Relaxed structures from a DFT study of these cases:
- MoCl5 adsorbed on a full inhibitor layer of acetylacetone (enol) (bound by Hacac → C5H7O2* + ½ H2; 2.7 per nm²) on bare Co(0001)
- the reaction MoCl5 → MoCl4* + Cl* at a full inhibitor layer of acetylacetone (enol) (bound by Hacac → C5H7O2* + ½ H2; 2.7 per nm²) on bare Co(0001)
- the reaction [C5H7O2]* + MoCl5 → Cl* + [C5H7O2]MoCl4* at a full inhibitor layer of acetylacetone (enol) (bound by Hacac → C5H7O2* + ½ H2; 2.7 per nm²) on bare Co(0001)
- the reaction MoCl5 → MoCl5* (between the inhibitors) at a full inhibitor layer of acetylacetone (enol) (bound by Hacac → C5H7O2* + ½ H2; 2.7 per nm²) on bare Co(0001)
- MoCl5 adsorbed on a full inhibitor layer of acetylacetone (enol) (bound by Hacac → C5H7O2* + ½ H2; 2.7 per nm²), less one molecule per cell, on bare Co(0001)
- the reaction MoCl5 → MoCl4* + Cl* at a full inhibitor layer of acetylacetone (enol) (bound by Hacac → C5H7O2* + ½ H2; 2.7 per nm²), less one molecule per cell, on bare Co(0001)

They can include metastable forms and reference structures, such as a clean host or a free molecule. Learned potentials proposed many of the starting structures, and made any amorphous part.

A slab (C15Cl5Co112H21MoO6, net moment 203.1 μB), relaxed in r2SCAN+rVV10 with the first 56 atoms held:
160
Lattice="13.0347 0 0 -6.5174 11.2884 0 0 0 22.5" pbc="T T F"
Co 3.724 0.537 6
Co 10.242 0.537 6
Co -0.466 1.344 6
Co 6.052 1.344 6
Co 1.862 2.15 6
Co 8.38 2.15 6
Co 4.19 2.957 6
Co 10.707 2.957 6
Co 0 3.763 6
Co 6.517 3.763 6
Co 2.328 4.569 6
Co 8.845 4.569 6
Co -1.862 5.375 6
Co 4.655 5.375 6
Co 0.465 6.182 6
Co 6.983 6.182 6
Co -3.724 6.988 6
Co 2.793 6.988 6
Co -1.397 7.794 6
Co 5.121 7.794 6
Co 0.931 8.601 6
Co 7.448 8.601 6
Co -3.259 9.407 6
Co 3.259 9.407 6
Co -0.931 10.213 6
Co 5.586 10.213 6
Co -5.121 11.02 6
Co 1.397 11.02 6
Co 5.121 0.269 8.001
Co 11.638 0.269 8.001
Co 0.931 1.075 8.001
Co 7.448 1.075 8.001
Co 3.259 1.881 8.001
Co 9.776 1.881 8.001
Co -0.931 2.688 8.001
Co 5.586 2.688 8.001
Co 1.397 3.494 8.001
Co 7.914 3.494 8.001
Co 3.724 4.3 8.001
Co 10.242 4.3 8.001
Co -0.465 5.107 8.001
Co 6.052 5.107 8.001
Co 1.862 5.913 8.001
Co 8.38 5.913 8.001
Co -2.328 6.719 8.001
Co 4.19 6.719 8.001
Co 0 7.526 8.001
Co 6.517 7.526 8.001
Co -4.19 8.332 8.001
Co 2.328 8.332 8.001
Co -1.862 9.138 8.001
Co 4.655 9.138 8.001
Co 0.466 9.945 8.001
Co 6.983 9.945 8.001
Co -3.724 10.751 8.001
Co 2.793 10.751 8.001
Co 10.259 0.542 10.049
Co 1.9 2.146 10.036
Co 8.407 2.162 10.048
Co 10.727 2.93 10.033
Co 8.826 4.579 10.002
Co -1.823 5.425 10.015
Co -3.248 9.417 10.015
Co -0.914 10.224 10.038
Co -5.108 11.014 10.037
Co 1.394 11.017 10.034
Co 3.762 0.548 10.109
Co -0.464 1.364 10.053
Co 6.063 1.363 10.063
Co 4.199 2.947 10.115
Co 6.494 3.74 10.078
Co -0.017 3.761 10.051
Co 2.339 4.592 10.061
Co 4.667 5.38 10.056
Co 0.508 6.198 10.112
Co 6.981 6.223 10.08
Co -3.688 6.982 10.052
Co 2.812 6.995 10.093
Co -1.368 7.788 10.081
Co 5.141 7.817 10.118
Co 0.952 8.586 10.101
Co 7.447 8.598 10.061
Co 3.276 9.392 10.082
Co 5.608 10.214 10.094
Co 10.272 4.322 11.818
Co 0.898 1.099 11.907
Co 1.385 3.488 11.903
Co -4.162 8.336 11.921
Co -1.88 9.137 11.905
Co 2.784 10.773 11.908
Co 11.618 0.336 11.995
Co 7.485 1.086 11.955
Co 9.752 1.902 12.033
Co 7.925 3.521 11.956
Co 3.754 4.312 12.002
Co -0.489 5.073 11.981
Co 6.088 5.093 11.972
Co 8.39 5.897 11.979
Co 4.24 6.68 12.013
Co 0.475 9.967 11.989
Co -3.733 10.741 11.983
Co 5.209 0.209 12.063
Co 3.153 1.86 12.14
Co 5.62 2.633 12.149
Co -0.938 2.721 12.115
Co 1.943 5.883 12.104
Co -2.376 6.702 12.092
Co -0.084 7.532 12.135
Co 6.596 7.55 12.139
Co 2.377 8.332 12.1
Co 4.611 9.202 12.137
Co 7.069 9.992 12.055
O 3.239 0.381 13.638
O 3.995 2.986 13.588
O 0.285 6.044 13.55
O 5.066 7.845 13.593
O 0.705 8.759 13.576
O 5.322 10.518 13.607
C 4.513 0.067 13.949
Cl 7.529 4.765 13.922
C 5.479 1.154 14.016
C 7.129 8.985 13.976
C 6.6 10.339 13.992
C 1.501 5.927 14.084
C 2.342 7.09 14.103
C 1.914 8.46 14.085
C 5.062 2.519 14.222
Mo 9.892 3.977 14.157
C 6.258 7.848 14.183
Cl 9.077 1.628 14.261
Cl -2.603 6.43 14.405
H 6.4 0.904 14.535
H 0.696 1.053 14.515
Cl -0.95 3.035 14.476
H -4.941 8.88 14.468
H -2.362 9.297 14.483
H 1.538 3.83 14.583
H 3.295 6.937 14.59
H 2.339 10.46 14.714
C -1.836 10.178 14.865
C 0.634 0.055 14.952
C 1.784 4.798 15.019
C 2.499 9.436 15.049
H -0.788 9.919 15
H 3.568 9.274 15.175
H 2.835 4.799 15.3
H -4.896 11.055 15.3
H 5.285 4.284 15.403
H 5.794 6.169 15.428
C 5.461 3.214 15.476
C 6.392 7.076 15.451
H 7.427 6.829 15.684
H -0.058 0.121 15.798
H 6.497 3.026 15.754
H -2.269 10.427 15.842
H 1.166 4.92 15.916
H 2.008 9.313 16.022
H 4.819 2.819 16.274
H 6.008 7.717 16.256
Cl 9.44 4.104 16.526

A slab (C15Cl5Co112H21MoO6, net moment 203.1 μB), relaxed in r2SCAN+rVV10 with the first 56 atoms held:
160
Lattice="13.0347 0 0 -6.5174 11.2884 0 0 0 22.5" pbc="T T F"
Co 3.724 0.537 6
Co 10.242 0.537 6
Co -0.466 1.344 6
Co 6.052 1.344 6
Co 1.862 2.15 6
Co 8.38 2.15 6
Co 4.19 2.957 6
Co 10.707 2.957 6
Co 0 3.763 6
Co 6.517 3.763 6
Co 2.328 4.569 6
Co 8.845 4.569 6
Co -1.862 5.375 6
Co 4.655 5.375 6
Co 0.465 6.182 6
Co 6.983 6.182 6
Co -3.724 6.988 6
Co 2.793 6.988 6
Co -1.397 7.794 6
Co 5.121 7.794 6
Co 0.931 8.601 6
Co 7.448 8.601 6
Co -3.259 9.407 6
Co 3.259 9.407 6
Co -0.931 10.213 6
Co 5.586 10.213 6
Co -5.121 11.02 6
Co 1.397 11.02 6
Co 5.121 0.269 8.001
Co 11.638 0.269 8.001
Co 0.931 1.075 8.001
Co 7.448 1.075 8.001
Co 3.259 1.881 8.001
Co 9.776 1.881 8.001
Co -0.931 2.688 8.001
Co 5.586 2.688 8.001
Co 1.397 3.494 8.001
Co 7.914 3.494 8.001
Co 3.724 4.3 8.001
Co 10.242 4.3 8.001
Co -0.465 5.107 8.001
Co 6.052 5.107 8.001
Co 1.862 5.913 8.001
Co 8.38 5.913 8.001
Co -2.328 6.719 8.001
Co 4.19 6.719 8.001
Co 0 7.526 8.001
Co 6.517 7.526 8.001
Co -4.19 8.332 8.001
Co 2.328 8.332 8.001
Co -1.862 9.138 8.001
Co 4.655 9.138 8.001
Co 0.466 9.945 8.001
Co 6.983 9.945 8.001
Co -3.724 10.751 8.001
Co 2.793 10.751 8.001
Co 10.263 0.546 10.027
Co 1.899 2.148 10.029
Co -0.009 3.763 10.043
Co 8.832 4.574 10.038
Co -1.845 5.394 10.028
Co 4.664 5.379 10.037
Co -3.255 9.405 10.015
Co -0.917 10.23 10.034
Co -5.119 11.01 10.044
Co 1.394 11.032 10.032
Co 3.756 0.541 10.1
Co -0.47 1.373 10.058
Co 6.057 1.365 10.083
Co 8.4 2.167 10.058
Co 4.207 2.946 10.109
Co 10.736 2.968 10.051
Co 6.52 3.737 10.089
Co 2.341 4.594 10.055
Co 0.492 6.201 10.092
Co 6.997 6.213 10.078
Co -3.707 6.978 10.063
Co 2.806 6.996 10.091
Co -1.369 7.791 10.056
Co 5.144 7.814 10.096
Co 0.955 8.596 10.09
Co 7.45 8.605 10.086
Co 3.273 9.392 10.072
Co 5.607 10.214 10.096
Co 0.893 1.092 11.902
Co 1.372 3.483 11.899
Co 10.248 4.334 11.924
Co 6.092 5.086 11.934
Co -1.868 9.158 11.89
Co 2.791 10.768 11.893
Co 11.618 0.323 11.991
Co 7.477 1.072 11.993
Co 9.805 1.899 11.956
Co 3.738 4.317 11.992
Co -0.483 5.064 11.979
Co -2.324 6.719 12.001
Co 4.231 6.667 11.991
Co -4.155 8.34 11.97
Co 0.475 9.987 11.982
Co -3.746 10.727 11.983
Co 5.199 0.227 12.073
Co 3.138 1.852 12.114
Co -0.944 2.711 12.135
Co 7.932 3.531 12.065
Co 1.924 5.885 12.074
Co 8.378 5.874 12.055
Co 6.577 7.523 12.099
Co -0.073 7.556 12.105
Co 2.377 8.337 12.1
Co 4.609 9.191 12.113
Co 7.057 9.97 12.095
Co 5.619 2.675 12.152
O 0.363 6.089 13.45
O 3.927 3.002 13.541
O 5.032 7.782 13.534
O 3.214 0.393 13.628
O 0.669 8.802 13.569
O 5.308 10.503 13.605
Cl 8.595 2.137 13.907
C 4.481 0.112 13.982
C 5.428 1.202 14.044
Cl -3.592 6.837 13.966
C 1.534 5.996 14.08
C 6.235 7.75 14.122
C 1.875 8.537 14.106
C 7.033 8.941 14.123
C 6.547 10.283 14.072
C 5.04 2.586 14.155
C 2.313 7.188 14.211
Mo 10.33 4.374 14.362
H 0.789 0.98 14.486
H -2.375 9.339 14.503
H 2.332 10.59 14.53
H 6.343 0.965 14.574
Cl -1.21 2.55 14.558
H 1.321 3.921 14.556
H -5.049 8.838 14.625
H 6.538 5.702 14.673
H 3.259 7.054 14.719
C -1.856 10.22 14.89
C 0.639 0.017 14.976
C 1.785 4.822 14.963
C 2.468 9.6 14.975
H -0.806 9.969 15.021
H 2.853 4.655 15.083
C 6.458 6.683 15.138
H 3.532 9.434 15.135
H 5.143 4.413 15.211
C 5.499 3.392 15.312
H -4.916 10.963 15.346
H 6.583 3.391 15.426
Cl -1.3 5.644 15.737
H 7.365 6.845 15.713
H -0.042 0.179 15.817
H 5.605 6.677 15.827
H 1.33 5.01 15.941
H 1.96 9.592 15.947
H -2.288 10.46 15.869
Cl 8.781 4.32 16.146
H 5.069 2.966 16.228

A slab (C15Cl5Co112H21MoO6, net moment 203.4 μB), relaxed in r2SCAN+rVV10 with the first 56 atoms held:
160
Lattice="13.0347 0 0 -6.5174 11.2884 0 0 0 22.5" pbc="T T F"
Co 3.724 0.537 6
Co 10.242 0.537 6
Co -0.466 1.344 6
Co 6.052 1.344 6
Co 1.862 2.15 6
Co 8.38 2.15 6
Co 4.19 2.957 6
Co 10.707 2.957 6
Co 0 3.763 6
Co 6.517 3.763 6
Co 2.328 4.569 6
Co 8.845 4.569 6
Co -1.862 5.375 6
Co 4.655 5.375 6
Co 0.465 6.182 6
Co 6.983 6.182 6
Co -3.724 6.988 6
Co 2.793 6.988 6
Co -1.397 7.794 6
Co 5.121 7.794 6
Co 0.931 8.601 6
Co 7.448 8.601 6
Co -3.259 9.407 6
Co 3.259 9.407 6
Co -0.931 10.213 6
Co 5.586 10.213 6
Co -5.121 11.02 6
Co 1.397 11.02 6
Co 5.121 0.269 8.001
Co 11.638 0.269 8.001
Co 0.931 1.075 8.001
Co 7.448 1.075 8.001
Co 3.259 1.881 8.001
Co 9.776 1.881 8.001
Co -0.931 2.688 8.001
Co 5.586 2.688 8.001
Co 1.397 3.494 8.001
Co 7.914 3.494 8.001
Co 3.724 4.3 8.001
Co 10.242 4.3 8.001
Co -0.465 5.107 8.001
Co 6.052 5.107 8.001
Co 1.862 5.913 8.001
Co 8.38 5.913 8.001
Co -2.328 6.719 8.001
Co 4.19 6.719 8.001
Co 0 7.526 8.001
Co 6.517 7.526 8.001
Co -4.19 8.332 8.001
Co 2.328 8.332 8.001
Co -1.862 9.138 8.001
Co 4.655 9.138 8.001
Co 0.466 9.945 8.001
Co 6.983 9.945 8.001
Co -3.724 10.751 8.001
Co 2.793 10.751 8.001
Co 10.241 0.552 10.033
Co -0.445 1.363 10.033
Co 6.052 1.356 10.025
Co 10.716 2.928 10.008
Co -0.008 3.783 10.031
Co 8.799 4.606 10.039
Co -1.85 5.409 10.019
Co 4.667 5.359 10.021
Co -3.244 9.42 10.012
Co 3.278 9.408 10.031
Co 1.401 11.016 10.035
Co 3.754 0.555 10.128
Co 1.882 2.142 10.054
Co 8.399 2.181 10.071
Co 4.206 2.942 10.136
Co 6.516 3.743 10.07
Co 2.347 4.588 10.067
Co 0.494 6.205 10.136
Co 6.994 6.206 10.063
Co -3.711 6.974 10.07
Co 2.784 6.982 10.059
Co -1.363 7.81 10.088
Co 5.124 7.801 10.058
Co 0.93 8.606 10.081
Co 7.449 8.621 10.083
Co -0.913 10.24 10.068
Co 5.618 10.218 10.082
Co -5.101 11.011 10.1
Co 10.233 4.307 11.818
Co 11.59 0.308 11.916
Co 7.47 1.07 11.902
Co 1.357 3.514 11.905
Co 6.075 5.088 11.932
Co 4.2 6.674 11.908
Co -4.165 8.366 11.922
Co -1.856 9.185 11.929
Co 2.831 10.771 11.927
Co 0.861 1.081 11.985
Co -0.968 2.713 11.981
Co 3.728 4.309 12.032
Co -0.495 5.095 11.99
Co -2.309 6.746 12.024
Co 6.506 7.529 12.015
Co 2.41 8.337 11.972
Co 4.65 9.137 12.011
Co 0.513 9.981 12.034
Co -3.704 10.734 12.027
Co 5.215 0.275 12.109
Co 9.767 1.91 12.057
Co 5.661 2.662 12.11
Co 7.952 3.51 12.064
Co 1.878 5.923 12.106
Co 8.372 5.951 12.109
Co 3.113 1.911 12.155
Co -0.024 7.511 12.177
Co 6.939 9.968 12.221
O 1.103 8.71 13.509
O 3.221 0.513 13.648
O 6.089 8.763 13.604
O 0.493 0.057 13.708
O 3.684 3.183 13.661
C 4.503 0.347 14.027
C 5.389 1.5 14.017
C 4.949 2.886 14.022
Cl -0.502 3.767 14.029
O 1.744 5.937 14.028
Mo -2.791 4.926 14.104
Cl 8.959 2.705 14.181
Cl -1.554 7.066 14.25
Cl 8.202 6.175 14.449
H 6.335 1.346 14.529
H 2.886 10.48 14.646
H 5.406 4.872 14.651
C 1.585 8.813 14.739
H -2.405 9.666 14.75
C 5.895 8.926 14.885
H 1.21 10.925 14.875
C 5.559 3.847 14.997
H 4.453 7.379 14.989
C -1.805 10.535 15.023
C -6.226 11.242 14.966
H 6.623 3.675 15.141
H -0.764 10.232 15.101
C 1.708 6.355 15.21
C 1.962 10.191 15.17
H 1.41 1.72 15.332
C 6.253 10.086 15.549
C 1.75 7.734 15.569
C 5.278 7.771 15.591
H 6.02 6.974 15.691
C 0.635 1.127 15.818
H -0.249 1.762 15.943
H 5.048 3.735 15.962
H 2.12 4.404 15.957
H -2.138 10.881 16.01
H 2.143 10.25 16.242
C 1.651 5.327 16.299
Cl -2.495 4.563 16.469
H 0.596 5.112 16.512
H 1.984 7.955 16.602
H 4.916 8.045 16.58
H 6.086 10.112 16.617
H 0.958 0.807 16.808
H 2.113 5.68 17.22

A slab (C15Co112H21O6, net moment 201 μB), relaxed in r2SCAN+rVV10 with the first 56 atoms held:
154
Lattice="13.0347 0 0 -6.5174 11.2884 0 0 0 25" pbc="T T F"
Co 3.724 0.537 6
Co 10.242 0.537 6
Co -0.466 1.344 6
Co 6.052 1.344 6
Co 1.862 2.15 6
Co 8.38 2.15 6
Co 4.19 2.957 6
Co 10.707 2.957 6
Co 0 3.763 6
Co 6.517 3.763 6
Co 2.328 4.569 6
Co 8.845 4.569 6
Co -1.862 5.375 6
Co 4.655 5.375 6
Co 0.465 6.182 6
Co 6.983 6.182 6
Co -3.724 6.988 6
Co 2.793 6.988 6
Co -1.397 7.794 6
Co 5.121 7.794 6
Co 0.931 8.601 6
Co 7.448 8.601 6
Co -3.259 9.407 6
Co 3.259 9.407 6
Co -0.931 10.213 6
Co 5.586 10.213 6
Co -5.121 11.02 6
Co 1.397 11.02 6
Co 5.121 0.269 8.001
Co 11.638 0.269 8.001
Co 0.931 1.075 8.001
Co 7.448 1.075 8.001
Co 3.259 1.881 8.001
Co 9.776 1.881 8.001
Co -0.931 2.688 8.001
Co 5.586 2.688 8.001
Co 1.397 3.494 8.001
Co 7.914 3.494 8.001
Co 3.724 4.3 8.001
Co 10.242 4.3 8.001
Co -0.465 5.107 8.001
Co 6.052 5.107 8.001
Co 1.862 5.913 8.001
Co 8.38 5.913 8.001
Co -2.328 6.719 8.001
Co 4.19 6.719 8.001
Co 0 7.526 8.001
Co 6.517 7.526 8.001
Co -4.19 8.332 8.001
Co 2.328 8.332 8.001
Co -1.862 9.138 8.001
Co 4.655 9.138 8.001
Co 0.466 9.945 8.001
Co 6.983 9.945 8.001
Co -3.724 10.751 8.001
Co 2.793 10.751 8.001
Co 10.25 0.549 10.031
Co -0.454 1.361 10.04
Co 8.39 2.156 10.041
Co 10.707 2.97 10.047
Co 0.006 3.776 10.024
Co 6.517 3.753 10.046
Co 8.853 4.585 10.038
Co -1.858 5.386 10.045
Co 4.661 5.362 10.047
Co 5.144 7.797 10.042
Co 3.267 9.41 10.032
Co 3.746 0.556 10.127
Co 6.05 1.352 10.06
Co 1.885 2.143 10.075
Co 4.208 2.945 10.143
Co 2.352 4.586 10.071
Co 0.492 6.194 10.097
Co 6.992 6.202 10.055
Co -3.718 7.01 10.054
Co 2.792 6.987 10.06
Co -1.368 7.799 10.054
Co 0.935 8.606 10.095
Co 7.452 8.618 10.115
Co -3.262 9.421 10.054
Co -0.913 10.237 10.073
Co 5.62 10.218 10.061
Co -5.114 11.026 10.128
Co 1.403 11.014 10.056
Co 11.593 0.28 11.933
Co -0.959 2.709 11.946
Co 1.339 3.518 11.924
Co 6.087 5.106 11.938
Co 4.223 6.722 11.933
Co -1.85 9.127 11.934
Co 4.643 9.138 11.932
Co 2.826 10.776 11.947
Co 0.847 1.137 12.036
Co 7.51 1.081 11.956
Co 9.78 1.905 11.98
Co 7.949 3.508 11.953
Co 3.727 4.342 12.049
Co 10.242 4.313 11.983
Co -0.5 5.115 11.957
Co 8.401 5.89 11.961
Co -2.329 6.724 11.971
Co -4.139 8.313 12.025
Co 2.401 8.324 11.991
Co -3.685 10.712 12.03
Co 5.222 0.255 12.105
Co 5.706 2.691 12.107
Co 1.871 5.912 12.07
Co -0.032 7.507 12.075
Co 6.508 7.479 12.067
Co 0.515 9.968 12.056
Co 3.154 1.934 12.166
Co 6.926 9.977 12.166
O 1.023 8.574 13.546
O 3.447 0.485 13.598
O 7.404 8.562 13.564
O 3.836 3.188 13.673
O -5.781 11.28 13.669
C 5.114 2.902 14.018
O 1.473 5.679 13.967
C 4.709 0.348 14.053
C 5.555 1.519 14.052
H 6.522 1.375 14.527
H 5.579 4.91 14.574
H -2.063 9.599 14.65
C 1.631 8.587 14.712
H 3.093 10.12 14.705
C 5.766 3.895 14.938
C 7.56 8.655 14.855
H 1.46 10.724 14.854
C -5.544 11.14 14.917
H 6.842 3.733 15.002
C -1.605 10.518 15.027
C 1.66 6.107 15.138
H 8.475 6.761 15.089
C 2.123 9.921 15.18
H -0.552 10.334 15.221
H 1.918 1.702 15.287
H 6.759 6.79 15.45
H 0.184 1.708 15.549
C 1.829 7.465 15.495
C -5.423 9.873 15.518
C 7.689 7.355 15.568
C 1.091 1.114 15.699
H 5.33 3.804 15.942
H 2.496 4.314 15.903
H -2.095 10.777 15.975
H 0.786 4.522 16.244
C 1.743 5.048 16.201
H 2.256 9.947 16.261
H 2.191 7.653 16.498
H 7.907 7.482 16.627
H -5.265 9.846 16.588
H 1.249 0.936 16.761
H 1.975 5.45 17.186

A slab (C15Cl5Co112H21MoO6, net moment 202.8 μB), relaxed in r2SCAN+rVV10 with the first 56 atoms held:
160
Lattice="13.0347 0 0 -6.5174 11.2884 0 0 0 22.5" pbc="T T F"
Co 3.724 0.537 6
Co 10.242 0.537 6
Co -0.466 1.344 6
Co 6.052 1.344 6
Co 1.862 2.15 6
Co 8.38 2.15 6
Co 4.19 2.957 6
Co 10.707 2.957 6
Co 0 3.763 6
Co 6.517 3.763 6
Co 2.328 4.569 6
Co 8.845 4.569 6
Co -1.862 5.375 6
Co 4.655 5.375 6
Co 0.465 6.182 6
Co 6.983 6.182 6
Co -3.724 6.988 6
Co 2.793 6.988 6
Co -1.397 7.794 6
Co 5.121 7.794 6
Co 0.931 8.601 6
Co 7.448 8.601 6
Co -3.259 9.407 6
Co 3.259 9.407 6
Co -0.931 10.213 6
Co 5.586 10.213 6
Co -5.121 11.02 6
Co 1.397 11.02 6
Co 5.121 0.269 8.001
Co 11.638 0.269 8.001
Co 0.931 1.075 8.001
Co 7.448 1.075 8.001
Co 3.259 1.881 8.001
Co 9.776 1.881 8.001
Co -0.931 2.688 8.001
Co 5.586 2.688 8.001
Co 1.397 3.494 8.001
Co 7.914 3.494 8.001
Co 3.724 4.3 8.001
Co 10.242 4.3 8.001
Co -0.465 5.107 8.001
Co 6.052 5.107 8.001
Co 1.862 5.913 8.001
Co 8.38 5.913 8.001
Co -2.328 6.719 8.001
Co 4.19 6.719 8.001
Co 0 7.526 8.001
Co 6.517 7.526 8.001
Co -4.19 8.332 8.001
Co 2.328 8.332 8.001
Co -1.862 9.138 8.001
Co 4.655 9.138 8.001
Co 0.466 9.945 8.001
Co 6.983 9.945 8.001
Co -3.724 10.751 8.001
Co 2.793 10.751 8.001
Co -0.467 1.361 10.049
Co 1.895 2.153 10.029
Co 8.402 2.163 10.049
Co 10.719 2.924 10.044
Co -0.018 3.76 10.047
Co 8.838 4.576 10.029
Co -1.827 5.4 9.989
Co -3.712 6.981 10.049
Co -3.254 9.412 10.041
Co -5.111 11.01 10.031
Co 1.394 11.015 10.027
Co 10.257 0.537 10.05
Co 3.749 0.554 10.097
Co 6.048 1.357 10.066
Co 4.204 2.953 10.118
Co 6.511 3.74 10.069
Co 2.339 4.597 10.061
Co 4.667 5.383 10.053
Co 0.496 6.194 10.114
Co 6.996 6.217 10.087
Co 2.807 6.995 10.089
Co -1.363 7.802 10.062
Co 5.146 7.819 10.117
Co 0.948 8.592 10.107
Co 7.456 8.592 10.064
Co 3.277 9.389 10.078
Co -0.927 10.234 10.065
Co 5.606 10.212 10.095
Co 0.913 1.085 11.894
Co 7.458 1.091 11.93
Co 1.378 3.497 11.897
Co 10.305 4.314 11.864
Co 6.077 5.101 11.945
Co 2.771 10.765 11.904
Co 11.623 0.32 12
Co 9.737 1.87 12.035
Co 7.936 3.527 11.99
Co 3.729 4.329 12.013
Co -0.486 5.078 11.993
Co 8.387 5.864 12.021
Co -2.36 6.682 11.961
Co 4.23 6.689 12.011
Co -4.146 8.317 11.989
Co -1.882 9.128 11.952
Co 0.463 9.984 12.007
Co 7.083 9.976 12.041
Co -3.728 10.749 11.968
Co 5.172 0.235 12.104
Co 3.152 1.884 12.119
Co -0.915 2.685 12.081
Co 5.644 2.694 12.138
Co 1.926 5.894 12.115
Co -0.067 7.533 12.128
Co 6.591 7.529 12.138
Co 2.37 8.336 12.095
Co 4.608 9.211 12.138
O 3.448 0.415 13.606
O 3.867 3.065 13.579
O 0.229 6.071 13.573
O 5.017 7.842 13.577
O 0.663 8.781 13.592
O 5.341 10.543 13.635
Cl -2.653 7.978 13.84
C 5.598 1.417 13.906
C 7.1 8.946 13.961
C 6.622 10.313 13.979
C 4.699 0.272 14.059
C 5.054 2.752 14.115
Mo 10.158 3.793 14.082
Cl 7.905 4.751 14.117
C 1.447 5.957 14.104
C 2.302 7.108 14.097
C 1.884 8.483 14.073
C 6.22 7.821 14.154
H 6.543 1.273 14.426
Cl 9.236 1.617 14.391
Cl -0.756 2.728 14.424
H 0.973 0.951 14.491
H -4.98 8.817 14.456
H 1.522 3.87 14.64
H 3.255 6.952 14.582
H 2.274 10.475 14.725
C -5.751 11.264 14.931
C 2.476 9.454 15.04
C 1.706 4.852 15.073
H 3.553 9.323 15.129
H -0.615 10.168 15.163
C -1.581 10.668 15.238
H 5.123 4.512 15.307
H -2.358 9.917 15.323
H -4.808 10.852 15.285
C 5.359 3.455 15.392
H 2.734 4.893 15.427
H 5.847 6.096 15.366
C 6.351 7.054 15.423
H 6.387 3.321 15.714
H 7.392 6.9 15.7
H 0.092 0.138 15.778
Cl -2.293 5.296 15.764
H 1.018 4.97 15.917
H 2.018 9.3 16.026
H -1.582 11.283 16.145
H 4.694 3.028 16.154
H 5.87 7.65 16.209

A slab (C15Co112H21O6, net moment 200.9 μB), relaxed in r2SCAN+rVV10 with the first 56 atoms held:
154
Lattice="13.0347 0 0 -6.5174 11.2884 0 0 0 25" pbc="T T F"
Co 3.724 0.537 6
Co 10.242 0.537 6
Co -0.466 1.344 6
Co 6.052 1.344 6
Co 1.862 2.15 6
Co 8.38 2.15 6
Co 4.19 2.957 6
Co 10.707 2.957 6
Co 0 3.763 6
Co 6.517 3.763 6
Co 2.328 4.569 6
Co 8.845 4.569 6
Co -1.862 5.375 6
Co 4.655 5.375 6
Co 0.465 6.182 6
Co 6.983 6.182 6
Co -3.724 6.988 6
Co 2.793 6.988 6
Co -1.397 7.794 6
Co 5.121 7.794 6
Co 0.931 8.601 6
Co 7.448 8.601 6
Co -3.259 9.407 6
Co 3.259 9.407 6
Co -0.931 10.213 6
Co 5.586 10.213 6
Co -5.121 11.02 6
Co 1.397 11.02 6
Co 5.121 0.269 8.001
Co 11.638 0.269 8.001
Co 0.931 1.075 8.001
Co 7.448 1.075 8.001
Co 3.259 1.881 8.001
Co 9.776 1.881 8.001
Co -0.931 2.688 8.001
Co 5.586 2.688 8.001
Co 1.397 3.494 8.001
Co 7.914 3.494 8.001
Co 3.724 4.3 8.001
Co 10.242 4.3 8.001
Co -0.465 5.107 8.001
Co 6.052 5.107 8.001
Co 1.862 5.913 8.001
Co 8.38 5.913 8.001
Co -2.328 6.719 8.001
Co 4.19 6.719 8.001
Co 0 7.526 8.001
Co 6.517 7.526 8.001
Co -4.19 8.332 8.001
Co 2.328 8.332 8.001
Co -1.862 9.138 8.001
Co 4.655 9.138 8.001
Co 0.466 9.945 8.001
Co 6.983 9.945 8.001
Co -3.724 10.751 8.001
Co 2.793 10.751 8.001
Co 10.272 0.541 10.049
Co 1.874 2.158 10.023
Co 4.216 2.961 10.04
Co 10.716 2.965 10.036
Co 6.529 3.752 10.044
Co 2.33 4.587 10.044
Co 8.861 4.574 10.033
Co 4.665 5.398 10.039
Co 6.991 6.211 10.049
Co -3.711 6.993 10.028
Co -3.243 9.408 10.03
Co -5.132 11.019 10.039
Co 1.393 11.024 10.047
Co 3.764 0.547 10.054
Co -0.465 1.345 10.052
Co 6.053 1.345 10.116
Co 8.389 2.144 10.052
Co 0.009 3.784 10.051
Co -1.826 5.382 10.053
Co 2.802 6.992 10.089
Co -1.368 7.811 10.08
Co 5.134 7.815 10.121
Co 0.936 8.595 10.1
Co 7.437 8.616 10.058
Co 3.273 9.389 10.085
Co -0.928 10.23 10.123
Co 5.594 10.211 10.135
Co 0.497 6.198 10.156
Co 0.948 1.116 11.943
Co 3.248 1.907 11.94
Co -0.919 2.705 11.943
Co 1.41 3.5 11.948
Co 3.757 4.273 11.927
Co 6.09 5.077 11.926
Co -2.378 6.707 11.934
Co -4.164 8.329 11.944
Co -3.739 10.796 11.898
Co 2.8 10.792 11.923
Co 7.506 1.096 12.02
Co 9.788 1.903 11.962
Co 7.951 3.515 11.957
Co 10.252 4.288 11.961
Co 8.396 5.885 11.95
Co 4.232 6.649 12.033
Co -1.941 9.123 12.038
Co 0.525 9.988 12.014
Co 11.636 0.336 12.063
Co 5.604 2.741 12.07
Co -0.51 5.082 12.079
Co 1.961 5.846 12.121
Co 6.607 7.5 12.076
Co 2.356 8.306 12.071
Co 7.079 9.97 12.087
Co 5.066 0.277 12.183
Co -0.115 7.507 12.16
Co 4.598 9.165 12.157
O 6.024 1.425 13.576
O 5.03 7.706 13.602
O 0.778 8.718 13.551
O 5.393 10.409 13.642
O -0.05 6.114 13.711
O -1.554 10.207 13.685
C 1.231 5.833 14.035
C 6.298 7.593 14.04
C 7.122 8.78 14.035
C 6.656 10.148 14.037
C 2.211 6.889 14.092
C 1.95 8.305 14.07
H 0.859 3.78 14.543
H -4.926 8.639 14.471
H 0.596 0.885 14.558
H 6.09 5.552 14.615
H 3.146 6.617 14.567
H 2.537 10.266 14.684
C 6.198 1.267 14.856
C 1.421 4.636 14.928
C -1.231 10.244 14.923
C -5.735 11.163 14.933
H 2.474 4.362 15.006
H 7.664 6.261 15.023
C 6.592 6.456 14.968
C 2.602 9.235 15.042
H -4.657 11.005 14.998
H 7.703 2.742 15.054
H -1.046 8.157 15.231
H 3.648 8.977 15.191
C 5.861 0.093 15.516
H 6.089 3.284 15.48
C 6.781 2.44 15.563
H -2.604 8.82 15.683
C -1.526 9.014 15.712
H 1.035 4.872 15.928
H -6.167 11.088 15.939
H 6.223 6.695 15.974
H 2.076 9.171 16.004
H 6.063 0.049 16.578
H 6.982 2.233 16.612
H -1.203 9.097 16.748
